Relaxed point defects in BaCaTi2O6 (Amm2)

Each is one defect in a periodic cell, named by the atoms that it adds and removes. Nearby atoms may have rearranged, and its site needn't be the most stable one. Unless it was free, the lattice is the bulk crystal's, which may come from another functional.

Ti in place of one Ba atom (Ba7Ca8O48Ti17, charge +1, atomic moments summing to 0.9 μB), loosely relaxed in r2SCAN:
80
Lattice="-7.7967 5.5806 -5.6348 -7.7967 5.5806 5.6348 7.7967 5.5806 -5.6348" pbc="T T T"
Ti -2.117 11.162 -8.398
Ca -3.947 8.353 -8.343
O -2.084 9.687 -7.21
O -2.316 12.509 -7.151
O -5.511 12.463 -7.126
O 0.003 8.303 -5.773
Ca -3.949 5.669 -5.588
Ca 3.929 5.67 -5.587
O -3.93 8.312 -5.593
O 3.931 8.298 -5.57
Ti -5.788 8.389 -5.631
Ti -2.015 8.376 -5.601
Ti 2.01 8.383 -5.602
Ti -5.878 14.083 -5.616
Ca -3.938 11.287 -5.48
Ti -7.793 5.985 -4.814
O -6.253 15.561 -4.539
O -5.913 9.739 -4.371
O -1.947 9.771 -4.413
O -5.916 6.893 -4.318
O 5.932 6.892 -4.317
O -2.031 6.953 -4.283
O 2.025 6.959 -4.273
O -2.146 12.577 -4.336
O -5.688 12.694 -4.286
O -3.911 5.273 -3.217
O 3.914 5.281 -3.215
O -3.912 10.956 -3.098
Ba -0.004 8.384 -2.881
O -7.79 11.234 -2.863
Ba -7.797 13.953 -2.851
Ti -5.685 5.58 -2.761
Ti -2.017 5.599 -2.811
O 0.002 5.631 -2.781
Ti 2.002 5.607 -2.809
O -7.785 5.691 -2.82
Ba -7.795 8.445 -2.782
Ti -1.984 11.149 -2.771
Ti -9.828 11.177 -2.786
Ti -5.771 11.18 -2.782
Ca -3.859 2.768 -2.719
Ca -11.721 8.509 -2.664
Ca -3.878 8.512 -2.644
O -5.702 4.097 -1.574
O -2.043 9.675 -1.63
O 2.045 9.671 -1.633
O -2.025 4.096 -1.498
O 2.02 4.095 -1.501
O -5.473 6.921 -1.514
O -2.282 6.881 -1.5
O -9.823 9.751 -1.532
O -5.763 9.751 -1.53
O -13.357 12.472 -1.521
O -9.993 12.5 -1.489
O -5.593 12.497 -1.482
O -2.237 12.476 -1.524
O 0.002 8.183 -0.232
O 0.004 2.329 -0.103
O -7.786 8.277 -0.137
Ti -2.015 2.805 0.003
Ba -7.799 5.609 -0.039
Ba -0.002 5.6 -0.027
Ti -1.927 8.509 0.021
O -11.739 8.693 0.023
O -3.849 8.691 0.022
Ba -7.801 11.169 -0.03
Ti -9.844 8.433 0.073
Ti -5.768 8.433 0.079
Ca -3.864 5.721 0.155
O -1.531 9.984 1.095
O -5.846 4.197 1.22
O -1.881 4.156 1.265
O -5.647 7.002 1.308
O -2.101 7.11 1.345
O -9.632 9.745 1.327
O -5.952 9.753 1.326
O -3.882 5.376 2.539
O -7.795 5.63 2.718
Ba -7.8 8.325 2.797
Ti -5.82 5.568 2.866

Ti in place of one Ca atom (Ba8Ca7O48Ti17, charge +2), loosely relaxed in r2SCAN:
80
Lattice="-7.7967 5.5806 -5.6348 -7.7967 5.5806 5.6348 7.7967 5.5806 -5.6348" pbc="T T T"
Ca -3.902 8.329 -8.389
Ti -2.056 11.145 -8.412
Ca 3.894 8.193 -8.259
O -1.891 9.855 -7.127
O -5.541 12.625 -7.144
O -2.26 12.625 -7.142
O -3.898 8.656 -6.04
O -7.709 13.89 -5.685
Ti -5.797 13.902 -5.671
O -7.73 8.259 -5.639
Ti -5.721 8.291 -5.631
Ti -2.098 8.292 -5.629
O -0.045 8.262 -5.642
Ti 1.99 8.351 -5.568
Ba -7.761 11.128 -5.62
Ba -0.042 11.124 -5.62
Ca 3.891 5.543 -5.484
Ca -3.902 11.008 -5.451
Ti -3.906 5.12 -4.745
O -5.312 6.786 -4.495
O -2.48 6.799 -4.481
O -5.554 12.595 -4.37
O -2.241 12.6 -4.369
O 2.171 6.963 -4.333
O 5.625 6.965 -4.334
O -5.703 9.635 -4.285
O -2.088 9.643 -4.291
O 3.896 5.298 -2.997
O -7.751 11.236 -2.957
O -3.899 5.182 -2.896
O -7.767 5.71 -2.926
O -0.03 5.709 -2.924
Ba -7.806 8.405 -2.857
Ba 0 8.405 -2.856
O -3.898 11.034 -2.907
Ti 2.049 5.564 -2.777
Ti -9.82 11.176 -2.777
Ba -7.79 13.96 -2.836
Ti -5.886 5.585 -2.693
Ti -1.916 5.586 -2.693
Ca -3.903 8.493 -2.7
Ca -11.702 8.57 -2.687
Ti -5.799 11.148 -2.746
Ti -2.004 11.148 -2.745
O -5.628 7.045 -1.595
O -2.17 7.04 -1.587
O -9.7 9.79 -1.579
O 1.9 9.792 -1.575
O -9.846 12.645 -1.633
O -5.911 4.236 -1.462
O -1.884 4.232 -1.465
O 1.893 4.275 -1.488
O -5.864 9.799 -1.478
O -1.934 9.795 -1.481
O -5.699 12.572 -1.519
O -2.095 12.572 -1.519
O -3.899 2.976 -0.231
O -7.884 8.312 -0.05
O -3.901 8.636 -0.147
O -11.697 8.996 -0.149
Ti -9.804 8.325 -0.036
Ti -5.773 8.392 0.045
Ti -2.037 8.393 0.046
Ba -7.844 11.156 -0.031
Ti -2.021 2.773 0.064
Ca -3.906 5.455 0.166
O -5.661 6.966 1.213
O -2.14 6.969 1.22
O -5.796 4.165 1.303
O -1.998 4.168 1.298
O -13.473 9.843 1.302
O -9.919 9.85 1.296
O -5.872 9.754 1.328
O -1.927 9.756 1.326
O -3.9 5.458 2.612
O -7.84 5.656 2.678
Ba -7.81 8.378 2.802
Ti -5.784 5.595 2.858
O -5.745 7.069 3.993
Ba -7.759 5.573 5.603
